Relaxed surfaces of BaPdSe2 (Cmcm)

Miller indices refer to the conventional cell with roughly a = 7.0 Å, b = 11.0 Å, c = 5.8 Å. A slab's termination, or an adsorbate's site, needn't be the most stable one. Unless it was free, the lattice is the bulk crystal's, which may come from another functional.

A (110) slab (6 Ba, 6 Pd and 12 Se atoms), relaxed in r2SCAN:
24
Lattice="5.7994 0 0 0 6.606 0 0 0 32.0273" pbc="T T F"
Se 4.35 6.363 7.972
Ba 4.35 2.993 8.277
Se 1.45 1.787 9.05
Pd 0.01 6.53 9.948
Pd 2.89 6.53 9.948
Se 4.35 4.75 10.901
Se 1.45 0.009 12.007
Ba 1.45 3.267 12.096
Ba 4.35 6.081 13.926
Se 4.35 2.746 13.989
Se 1.45 4.583 15.156
Pd 0 2.75 16.014
Pd 2.9 2.75 16.014
Se 4.35 0.917 16.871
Se 1.45 2.754 18.038
Ba 1.45 6.024 18.101
Ba 4.35 2.233 19.931
Se 4.35 5.491 20.02
Se 1.45 0.75 21.126
Pd 2.91 5.575 22.08
Pd 5.79 5.575 22.08
Se 4.35 3.713 22.977
Ba 1.45 2.507 23.75
Se 1.45 5.743 24.056

A (010) slab (6 Ba, 6 Pd and 12 Se atoms), relaxed in r2SCAN:
24
Lattice="5.7994 0 0 0 7.1379 0 0 0 30.2356" pbc="T T F"
Ba 1.45 0 8.115
Se 4.35 1.875 8.411
Se 4.35 5.263 8.411
Pd 2.901 3.569 9.523
Pd 5.798 3.569 9.523
Se 1.45 1.875 10.66
Se 1.45 5.263 10.66
Ba 4.35 0 11.201
Ba 1.45 3.569 13.469
Se 4.35 1.702 14.02
Se 4.35 5.436 14.02
Pd 0 0 15.118
Pd 2.9 0 15.118
Se 1.45 1.702 16.216
Se 1.45 5.436 16.216
Ba 4.35 3.569 16.767
Ba 1.45 0 19.034
Se 4.35 1.875 19.575
Se 4.35 5.263 19.575
Pd 0.001 3.569 20.712
Pd 2.898 3.569 20.712
Se 1.45 1.875 21.824
Se 1.45 5.263 21.824
Ba 4.35 0 22.12

A (130) slab (8 Ba, 8 Pd and 16 Se atoms), relaxed in r2SCAN:
32
Lattice="5.7994 0 0 0 12.0639 0 0 0 29.1833" pbc="T T F"
Se 4.35 0.799 7.993
Se 4.35 10.017 9.54
Ba 4.35 3.453 9.678
Pd 0.006 12.051 9.744
Pd 2.894 12.051 9.744
Se 1.45 2.046 9.787
Ba 1.45 8.51 9.896
Se 4.35 6.585 10.958
Se 1.45 11.09 11.635
Se 4.35 3.652 12.825
Pd 2.904 5.68 12.822
Pd 5.795 5.68 12.822
Ba 4.35 9.641 12.807
Se 1.45 7.696 12.991
Ba 1.45 1.851 13.073
Se 4.35 0.334 14.566
Se 1.45 4.789 14.618
Ba 4.35 3.272 16.111
Se 4.35 9.491 16.193
Se 1.45 1.471 16.359
Ba 1.45 7.546 16.376
Pd 0.004 11.507 16.361
Pd 2.895 11.507 16.361
Se 4.35 6.097 17.548
Se 1.45 10.602 18.225
Ba 4.35 8.677 19.287
Se 4.35 3.077 19.396
Pd 2.906 5.136 19.44
Pd 5.793 5.136 19.44
Ba 1.45 1.671 19.505
Se 1.45 7.17 19.643
Se 1.45 4.324 21.19
